Relaxed structures from a DFT study of Ta(CH3C(CH2)(CH3)N) adsorbed on Al-terminated Al3Ta(110)

They can include metastable forms and reference structures, such as a clean host or a free molecule. Learned potentials proposed many of the starting structures, and made any amorphous part.

A slab (Al66C4H8NTa19), relaxed in rev-vdW-DF2 with the first 48 atoms held:
98
Lattice="10.8783 0 0 -2.7196 12.8247 0 0 0 27.5" pbc="T T F"
Al 1.36 2.138 6
Al 4.079 2.138 6
Al 6.799 2.138 6
Al 9.518 2.138 6
Al -1.36 6.412 6
Al 1.36 6.412 6
Al 4.079 6.412 6
Al 6.799 6.412 6
Al -1.36 10.687 6
Al 1.36 10.687 6
Al 4.079 10.687 6
Al 6.799 10.687 6
Al 0 0 7.36
Ta 2.72 0 7.36
Al 5.439 0 7.36
Ta 8.159 0 7.36
Ta 0 4.275 7.36
Al 2.72 4.275 7.36
Ta 5.439 4.275 7.36
Al 8.159 4.275 7.36
Al 0 8.55 7.36
Ta 2.72 8.55 7.36
Al 5.439 8.55 7.36
Ta 8.159 8.55 7.36
Al 1.36 2.138 8.72
Al 4.079 2.138 8.72
Al 6.799 2.138 8.72
Al 9.518 2.138 8.72
Al -1.36 6.412 8.72
Al 1.36 6.412 8.72
Al 4.079 6.412 8.72
Al 6.799 6.412 8.72
Al -1.36 10.687 8.72
Al 1.36 10.687 8.72
Al 4.079 10.687 8.72
Al 6.799 10.687 8.72
Ta 0 0 10.079
Al 2.72 0 10.079
Ta 5.439 0 10.079
Al 8.159 0 10.079
Al 0 4.275 10.079
Ta 2.72 4.275 10.079
Al 5.439 4.275 10.079
Ta 8.159 4.275 10.079
Ta 0 8.55 10.079
Al 2.72 8.55 10.079
Ta 5.439 8.55 10.079
Al 8.159 8.55 10.079
Al 1.355 2.139 11.409
Al 4.075 2.139 11.443
Al 9.515 2.133 11.412
Al -1.358 6.402 11.393
Al 4.071 6.424 11.409
Al 6.806 6.412 11.43
Al -1.35 10.69 11.416
Al 1.361 10.687 11.421
Al 4.085 10.685 11.419
Al 6.805 10.69 11.413
Al 6.801 2.132 11.465
Al 1.358 6.412 11.475
Ta 5.416 4.314 12.683
Ta 2.727 0.022 12.801
Ta -0.025 4.268 12.761
Ta 2.736 8.534 12.789
Ta 8.182 8.548 12.782
Ta 5.456 12.816 12.78
Al 2.692 4.328 12.913
Al 5.455 0.029 13.001
Al 8.124 4.233 13.01
Al 0.026 8.512 13.044
Al 5.459 8.535 13
Al -2.708 12.822 13.001
Al -1.343 6.381 14.018
Al -1.336 10.686 14.048
Al 9.529 2.133 14.062
Al 1.366 2.163 14.055
Al 1.385 10.681 14.059
Al 4.089 10.681 14.056
Al 6.811 10.686 14.054
Al 4.121 2.163 14.184
Al 4.071 6.451 14.154
Al 6.882 6.464 14.155
Al 6.829 2.054 14.27
Al 1.336 6.397 14.342
Ta 5.478 4.401 15.301
N 4.092 5.56 15.904
H 1.359 4.83 16.299
C 1.667 5.893 16.283
H 3.265 8.136 16.384
C 3.087 6.013 16.882
H 0.952 6.435 16.931
C 3.387 7.473 17.257
H 4.417 7.573 17.631
H 3.052 4.071 17.861
H 2.69 7.812 18.039
C 3.217 5.125 18.133
H 4.22 5.225 18.577
H 2.47 5.408 18.889

A slab (Al66C4H8NTa19), relaxed in rev-vdW-DF2 with the first 48 atoms held:
98
Lattice="10.8783 0 0 -2.7196 12.8247 0 0 0 27.5" pbc="T T F"
Al 1.36 2.138 6
Al 4.079 2.138 6
Al 6.799 2.138 6
Al 9.518 2.138 6
Al -1.36 6.412 6
Al 1.36 6.412 6
Al 4.079 6.412 6
Al 6.799 6.412 6
Al -1.36 10.687 6
Al 1.36 10.687 6
Al 4.079 10.687 6
Al 6.799 10.687 6
Al 0 0 7.36
Ta 2.72 0 7.36
Al 5.439 0 7.36
Ta 8.159 0 7.36
Ta 0 4.275 7.36
Al 2.72 4.275 7.36
Ta 5.439 4.275 7.36
Al 8.159 4.275 7.36
Al 0 8.55 7.36
Ta 2.72 8.55 7.36
Al 5.439 8.55 7.36
Ta 8.159 8.55 7.36
Al 1.36 2.138 8.72
Al 4.079 2.138 8.72
Al 6.799 2.138 8.72
Al 9.518 2.138 8.72
Al -1.36 6.412 8.72
Al 1.36 6.412 8.72
Al 4.079 6.412 8.72
Al 6.799 6.412 8.72
Al -1.36 10.687 8.72
Al 1.36 10.687 8.72
Al 4.079 10.687 8.72
Al 6.799 10.687 8.72
Ta 0 0 10.079
Al 2.72 0 10.079
Ta 5.439 0 10.079
Al 8.159 0 10.079
Al 0 4.275 10.079
Ta 2.72 4.275 10.079
Al 5.439 4.275 10.079
Ta 8.159 4.275 10.079
Ta 0 8.55 10.079
Al 2.72 8.55 10.079
Ta 5.439 8.55 10.079
Al 8.159 8.55 10.079
Al 1.364 2.141 11.412
Al 4.083 2.144 11.41
Al 6.813 2.138 11.408
Al 9.532 2.142 11.41
Al 6.792 6.416 11.413
Al 9.512 6.405 11.414
Al -1.359 10.69 11.416
Al 1.362 10.703 11.427
Al 6.788 10.676 11.426
Al 1.355 6.406 11.452
Al 4.082 6.404 11.471
Al 4.075 10.696 11.461
Ta 2.679 8.556 12.656
Ta 2.733 0.005 12.79
Ta 8.19 0.004 12.783
Ta 0.014 4.278 12.784
Ta 5.473 4.252 12.779
Ta 8.155 8.535 12.799
Al 5.455 0.029 12.905
Al 0.022 0.004 12.995
Al 2.737 4.279 12.974
Al 8.188 4.26 12.989
Al -0.007 8.556 12.986
Al 5.392 8.543 13.152
Al 9.547 2.138 14.048
Al 1.38 2.138 14.051
Al 4.1 2.134 14.062
Al 6.83 2.132 14.058
Al -1.311 6.403 14.063
Al 6.842 6.381 14.059
Al -1.335 10.699 14.06
Al 1.399 10.719 14.134
Al 6.852 10.702 14.074
Al 1.444 6.406 14.194
Al 4.169 6.206 14.327
Al 4.191 10.904 14.291
Ta 3.045 8.518 15.226
N 2.755 10.622 15.517
H 0.608 9.152 16.731
C 1.691 9.04 16.907
H 0.596 11.652 16.862
C 2.393 10.426 16.973
H 2.048 12.535 17.402
H 4.322 9.508 17.483
C 1.512 11.573 17.468
H 4.273 11.276 17.684
H 1.833 8.419 17.809
C 3.681 10.354 17.801
H 1.217 11.4 18.514
H 3.451 10.209 18.867

A slab (Al66C4H8NTa19), relaxed in rev-vdW-DF2 with the first 48 atoms held:
98
Lattice="10.8783 0 0 -2.7196 12.8247 0 0 0 27.5" pbc="T T F"
Al 1.36 2.138 6
Al 4.079 2.138 6
Al 6.799 2.138 6
Al 9.518 2.138 6
Al -1.36 6.412 6
Al 1.36 6.412 6
Al 4.079 6.412 6
Al 6.799 6.412 6
Al -1.36 10.687 6
Al 1.36 10.687 6
Al 4.079 10.687 6
Al 6.799 10.687 6
Al 0 0 7.36
Ta 2.72 0 7.36
Al 5.439 0 7.36
Ta 8.159 0 7.36
Ta 0 4.275 7.36
Al 2.72 4.275 7.36
Ta 5.439 4.275 7.36
Al 8.159 4.275 7.36
Al 0 8.55 7.36
Ta 2.72 8.55 7.36
Al 5.439 8.55 7.36
Ta 8.159 8.55 7.36
Al 1.36 2.138 8.72
Al 4.079 2.138 8.72
Al 6.799 2.138 8.72
Al 9.518 2.138 8.72
Al -1.36 6.412 8.72
Al 1.36 6.412 8.72
Al 4.079 6.412 8.72
Al 6.799 6.412 8.72
Al -1.36 10.687 8.72
Al 1.36 10.687 8.72
Al 4.079 10.687 8.72
Al 6.799 10.687 8.72
Ta 0 0 10.079
Al 2.72 0 10.079
Ta 5.439 0 10.079
Al 8.159 0 10.079
Al 0 4.275 10.079
Ta 2.72 4.275 10.079
Al 5.439 4.275 10.079
Ta 8.159 4.275 10.079
Ta 0 8.55 10.079
Al 2.72 8.55 10.079
Ta 5.439 8.55 10.079
Al 8.159 8.55 10.079
Al 1.354 2.135 11.413
Al 4.073 2.141 11.419
Al 6.798 2.138 11.418
Al 9.51 2.136 11.415
Al 1.352 6.415 11.431
Al 4.087 6.401 11.417
Al 9.515 6.423 11.393
Al -1.358 10.691 11.414
Al 4.083 10.687 11.438
Al 6.802 10.684 11.408
Al 6.8 6.41 11.473
Al 1.356 10.694 11.464
Ta 2.74 8.514 12.682
Ta 2.702 0.009 12.78
Ta -0.02 4.279 12.784
Ta 5.421 4.287 12.777
Ta 8.178 8.554 12.775
Ta 5.432 12.805 12.799
Al 5.461 8.49 12.93
Al 10.867 0.007 12.999
Al 2.702 4.293 13.003
Al 8.133 4.319 13.035
Al 0.033 8.593 13.007
Al 2.702 12.803 12.996
Al 9.495 2.142 14.047
Al -1.363 6.442 14.017
Al 6.792 10.671 14.047
Al 1.349 2.14 14.053
Al 4.071 2.148 14.058
Al 6.774 2.15 14.055
Al -1.372 10.694 14.065
Al 1.296 6.37 14.153
Al 4.108 6.367 14.186
Al 4.037 10.672 14.166
Al 6.847 6.427 14.342
Al 1.331 10.77 14.268
Ta 2.703 8.436 15.299
N 4.158 7.345 15.884
C 6.396 6.267 16.316
H 6.16 5.191 16.422
H 6.243 8.996 16.491
H 7.297 6.446 16.931
C 5.228 7.108 16.882
C 5.756 8.48 17.333
H 4.931 9.112 17.7
H 4.136 5.435 17.75
C 4.584 6.385 18.079
H 6.494 8.362 18.14
H 3.794 7.003 18.532
H 5.344 6.163 18.844

A slab (Al66C4H8NTa19), relaxed in rev-vdW-DF2 with the first 48 atoms held:
98
Lattice="10.8783 0 0 -2.7196 12.8247 0 0 0 27.5" pbc="T T F"
Al 1.36 2.138 6
Al 4.079 2.138 6
Al 6.799 2.138 6
Al 9.518 2.138 6
Al -1.36 6.412 6
Al 1.36 6.412 6
Al 4.079 6.412 6
Al 6.799 6.412 6
Al -1.36 10.687 6
Al 1.36 10.687 6
Al 4.079 10.687 6
Al 6.799 10.687 6
Al 0 0 7.36
Ta 2.72 0 7.36
Al 5.439 0 7.36
Ta 8.159 0 7.36
Ta 0 4.275 7.36
Al 2.72 4.275 7.36
Ta 5.439 4.275 7.36
Al 8.159 4.275 7.36
Al 0 8.55 7.36
Ta 2.72 8.55 7.36
Al 5.439 8.55 7.36
Ta 8.159 8.55 7.36
Al 1.36 2.138 8.72
Al 4.079 2.138 8.72
Al 6.799 2.138 8.72
Al 9.518 2.138 8.72
Al -1.36 6.412 8.72
Al 1.36 6.412 8.72
Al 4.079 6.412 8.72
Al 6.799 6.412 8.72
Al -1.36 10.687 8.72
Al 1.36 10.687 8.72
Al 4.079 10.687 8.72
Al 6.799 10.687 8.72
Ta 0 0 10.079
Al 2.72 0 10.079
Ta 5.439 0 10.079
Al 8.159 0 10.079
Al 0 4.275 10.079
Ta 2.72 4.275 10.079
Al 5.439 4.275 10.079
Ta 8.159 4.275 10.079
Ta 0 8.55 10.079
Al 2.72 8.55 10.079
Ta 5.439 8.55 10.079
Al 8.159 8.55 10.079
Al 1.36 2.142 11.418
Al 4.076 2.134 11.416
Al 6.797 2.135 11.41
Al 9.514 2.136 11.414
Al -1.358 6.411 11.395
Al 1.356 6.405 11.445
Al 4.079 6.412 11.408
Al 6.803 6.413 11.405
Al -1.353 10.689 11.415
Al 4.081 10.691 11.425
Al 6.804 10.694 11.41
Al 1.364 10.688 11.46
Ta 2.741 8.518 12.706
Ta 8.159 0.007 12.778
Ta -0.017 4.295 12.796
Ta 5.431 4.274 12.794
Ta 8.165 8.555 12.785
Ta -0.003 12.817 12.799
Al 10.874 0.01 13.007
Al 2.708 4.303 13.013
Al 8.142 4.265 12.99
Al 0.02 8.548 12.985
Al 5.453 8.571 12.974
Al 2.714 12.81 12.994
Al 6.799 2.135 14.05
Al 6.79 6.414 14.048
Al 9.45 6.404 14.019
Al 1.354 2.144 14.062
Al 4.068 2.136 14.056
Al 9.521 2.152 14.053
Al 4.111 6.412 14.063
Al -1.366 10.693 14.059
Al 4.077 10.727 14.099
Al 6.795 10.693 14.065
Al 1.257 6.344 14.245
Al 1.363 10.713 14.247
Ta 2.693 8.452 15.42
N 1.386 7.165 15.961
H 3.109 5.016 16.407
H 1.51 4.755 17.16
C 2.455 5.314 17.244
C 2.183 6.819 17.226
C 3.559 7.617 17.195
H 4.418 6.964 17.384
H 3.556 8.443 17.936
H 2.953 5.032 18.184
H 0.353 6.697 18.386
C 1.315 7.231 18.418
H 1.105 8.31 18.391
H 1.827 6.997 19.363

A slab (Al66C4H8NTa19), relaxed in rev-vdW-DF2 with the first 48 atoms held:
98
Lattice="10.8783 0 0 -2.7196 12.8247 0 0 0 27.5" pbc="T T F"
Al 1.36 2.138 6
Al 4.079 2.138 6
Al 6.799 2.138 6
Al 9.518 2.138 6
Al -1.36 6.412 6
Al 1.36 6.412 6
Al 4.079 6.412 6
Al 6.799 6.412 6
Al -1.36 10.687 6
Al 1.36 10.687 6
Al 4.079 10.687 6
Al 6.799 10.687 6
Al 0 0 7.36
Ta 2.72 0 7.36
Al 5.439 0 7.36
Ta 8.159 0 7.36
Ta 0 4.275 7.36
Al 2.72 4.275 7.36
Ta 5.439 4.275 7.36
Al 8.159 4.275 7.36
Al 0 8.55 7.36
Ta 2.72 8.55 7.36
Al 5.439 8.55 7.36
Ta 8.159 8.55 7.36
Al 1.36 2.138 8.72
Al 4.079 2.138 8.72
Al 6.799 2.138 8.72
Al 9.518 2.138 8.72
Al -1.36 6.412 8.72
Al 1.36 6.412 8.72
Al 4.079 6.412 8.72
Al 6.799 6.412 8.72
Al -1.36 10.687 8.72
Al 1.36 10.687 8.72
Al 4.079 10.687 8.72
Al 6.799 10.687 8.72
Ta 0 0 10.079
Al 2.72 0 10.079
Ta 5.439 0 10.079
Al 8.159 0 10.079
Al 0 4.275 10.079
Ta 2.72 4.275 10.079
Al 5.439 4.275 10.079
Ta 8.159 4.275 10.079
Ta 0 8.55 10.079
Al 2.72 8.55 10.079
Ta 5.439 8.55 10.079
Al 8.159 8.55 10.079
Al 4.078 2.128 11.394
Al 6.792 2.136 11.431
Al 9.527 2.148 11.409
Al 1.356 6.405 11.419
Al 4.07 6.417 11.413
Al 6.794 6.422 11.415
Al 9.512 6.409 11.421
Al -1.356 10.688 11.409
Al 1.362 10.681 11.411
Al 6.802 10.69 11.443
Al 1.363 2.136 11.472
Al 4.076 10.683 11.465
Ta 8.181 0.04 12.683
Ta -0.019 4.25 12.788
Ta 5.42 4.282 12.784
Ta 2.703 8.542 12.779
Ta 8.147 8.571 12.803
Ta 0.026 12.817 12.762
Al 0.029 0.049 12.909
Al 2.692 4.231 13.042
Al 8.139 4.265 13.001
Al -0.011 8.543 13.007
Al 5.421 8.583 12.997
Al 2.754 12.787 13.011
Al 4.066 2.108 14.02
Al 4.052 6.411 14.044
Al 9.526 2.174 14.149
Al 1.331 6.394 14.054
Al 6.788 6.423 14.055
Al 9.51 6.406 14.064
Al -1.364 10.713 14.055
Al 1.347 10.683 14.062
Al 6.716 2.193 14.159
Al 6.759 10.713 14.186
Al 1.387 2.115 14.342
Al 4.047 10.609 14.266
Ta 8.121 0.131 15.303
N 9.507 1.289 15.905
H 1.352 0.551 16.303
C 1.05 1.615 16.285
H -0.533 3.865 16.362
C -0.369 1.747 16.882
H 1.77 2.152 16.932
C -0.662 3.213 17.241
H 9.185 3.324 17.609
H 7.814 12.641 17.886
H 0.033 3.557 18.023
C 10.373 0.875 18.143
H 9.369 0.985 18.584
H 0.241 1.164 18.897
